Relaxed structures from a DFT study of a free-standing (001) film of 6 cation layers cut from tetragonal (P42/nmc) Hf0.5Zr0.5O2; indexed on a 3.6 × 3.6 × 5.2 Å cell, Hf and Zr in alternate planes, with 2 NH3 taken up on each face per 26 Å² cell

They can include metastable forms, forms that only their symmetry keeps from distorting, and reference structures, such as a clean host or a free molecule. Many lattices were held, and may come from another functional. Learned potentials proposed many of the starting structures, and made any amorphous part.

A film (12 H, 6 Hf, 4 N, 24 O and 6 Zr atoms), relaxed in r2SCAN+rVV10:
52
Lattice="5.0628 0 0 0 5.0632 0 0 0 32.8" pbc="T T F"
H 1.899 4.805 7.007
H 4.498 2.257 7.135
H 1.746 3.258 7.638
H 4.268 0.711 7.735
N 1.54 4.246 7.77
N 4.077 1.702 7.869
H 3.063 1.853 7.898
H 0.524 4.361 7.858
O 4.045 4.115 8.948
O 1.49 1.612 8.951
Zr 2.499 0.046 9.857
Hf 5.026 2.572 9.915
O 1.241 3.881 10.841
O 3.753 1.322 10.856
O 1.175 1.341 11.5
O 3.777 3.827 11.499
Hf 5.017 0.045 12.493
Zr 2.488 2.574 12.488
O 3.745 1.292 13.502
O 1.212 3.845 13.497
O 1.204 1.307 14.086
O 3.755 3.827 14.085
Zr 2.485 0.042 15.098
Hf 5.016 2.573 15.1
O 3.757 1.315 16.118
O 1.214 3.829 16.116
O 1.214 1.297 16.685
O 3.757 3.846 16.684
Hf 5.016 0.042 17.701
Zr 2.485 2.573 17.704
O 3.753 1.294 18.717
O 1.2 3.836 18.716
O 1.21 1.31 19.304
O 3.741 3.821 19.3
Zr 2.486 0.041 20.315
Hf 5.014 2.574 20.308
O 3.774 1.295 21.303
O 1.171 3.871 21.302
O 3.749 3.853 21.946
O 1.237 1.348 21.96
Hf 5.023 0.039 22.887
Zr 2.496 2.576 22.944
O 4.042 1.582 23.854
O 1.488 4.142 23.851
H 0.521 1.827 24.943
N 4.076 4.233 24.933
H 3.062 4.384 24.904
N 1.537 1.713 25.031
H 4.266 3.241 25.067
H 1.743 0.726 25.165
H 4.496 4.788 25.667
H 1.896 2.273 25.793

A film (12 H, 6 Hf, 4 N, 24 O and 6 Zr atoms), relaxed in r2SCAN+rVV10:
52
Lattice="5.0628 0 0 0 5.0632 0 0 0 33.7" pbc="T T F"
H 3.698 0.862 7.049
H 2.158 4.157 6.999
N 4.046 1.173 7.947
N 1.841 3.912 7.929
H 5.054 0.999 8.018
H 3.943 2.191 8.032
H 0.832 4.078 8.011
H 1.949 2.901 8.071
O 4.364 3.706 9.217
O 1.492 1.359 9.252
Zr 2.941 0.011 9.829
Hf 0.371 2.533 10.465
O 1.893 3.801 10.976
O 4.002 1.187 11.154
O 1.383 1.458 12.023
O 4.402 3.697 11.98
Zr 2.771 2.77 12.785
Hf 0.105 0.232 13.001
O 1.557 4.047 13.764
O 3.784 1.407 13.943
O 4.007 3.969 14.542
O 1.197 1.357 14.587
Zr 2.508 0.049 15.475
Hf 4.996 2.543 15.623
O 1.251 3.853 16.503
O 3.795 1.231 16.574
O 1.251 1.302 17.135
O 3.801 3.742 17.198
Hf 0.053 5.051 18.084
Zr 2.546 2.48 18.229
O 3.851 1.17 19.126
O 1.052 3.63 19.158
O 1.269 1.132 19.763
O 3.504 3.553 19.934
Hf 4.956 2.311 20.706
Zr 2.299 4.838 20.912
O 3.677 1.088 21.688
O 0.664 3.914 21.717
O 1.059 1.36 22.55
O 3.176 3.801 22.722
Hf 4.697 0.007 23.237
Zr 2.131 2.528 23.872
O 3.576 1.179 24.453
O 0.708 3.898 24.482
H 3.123 4.701 25.632
H 1.129 0.349 25.667
H 0.016 1.539 25.684
H 4.239 3.523 25.69
N 1.025 1.366 25.754
N 3.231 3.69 25.772
H 1.374 1.676 26.652
H 2.913 3.443 26.701

A film (12 H, 6 Hf, 4 N, 24 O and 6 Zr atoms), relaxed in r2SCAN+rVV10:
52
Lattice="5.0628 0 0 0 5.0632 0 0 0 33.7" pbc="T T F"
H 1.299 0.363 6.982
H 3.113 1.798 7.053
N 1.103 0.031 7.919
N 3.444 2.174 7.933
H 4.468 2.109 7.992
H 3.231 3.174 7.994
H 1.275 4.085 7.983
H 0.098 0.133 8.096
O 0.91 2.536 9.097
O 3.554 4.654 9.337
Zr 2.243 1.149 9.825
Hf 4.815 3.536 10.424
O 0.989 0.007 10.853
O 3.646 1.958 11.176
O 1.124 2.427 11.751
O 3.934 4.371 12.178
Hf 0.071 0.91 12.642
Zr 2.584 3.142 13.022
O 1.368 4.722 13.509
O 3.678 1.585 13.975
O 1.094 2.029 14.361
O 3.39 3.95 14.861
Zr 2.179 0.483 15.32
Hf 4.716 2.715 15.716
O 0.852 4.304 16.179
O 3.645 1.176 16.68
O 1.123 1.622 17.022
O 3.916 3.557 17.523
Hf 0.052 0.083 17.985
Zr 2.589 2.315 18.382
O 1.378 3.911 18.84
O 3.674 0.768 19.341
O 1.09 1.212 19.727
O 3.4 3.138 20.193
Zr 2.184 4.718 20.679
Hf 4.697 1.886 21.06
O 0.835 3.487 21.522
O 3.645 0.369 21.953
O 1.124 0.836 22.525
O 3.781 2.788 22.848
Hf 5.019 4.321 23.277
Zr 2.53 1.643 23.875
O 1.219 3.202 24.361
O 3.863 0.257 24.605
H 4.675 2.657 25.604
H 0.306 0.682 25.712
H 3.5 3.771 25.718
H 1.541 4.679 25.699
N 1.33 0.616 25.766
N 3.67 2.761 25.781
H 1.665 0.986 26.647
H 3.473 2.428 26.718
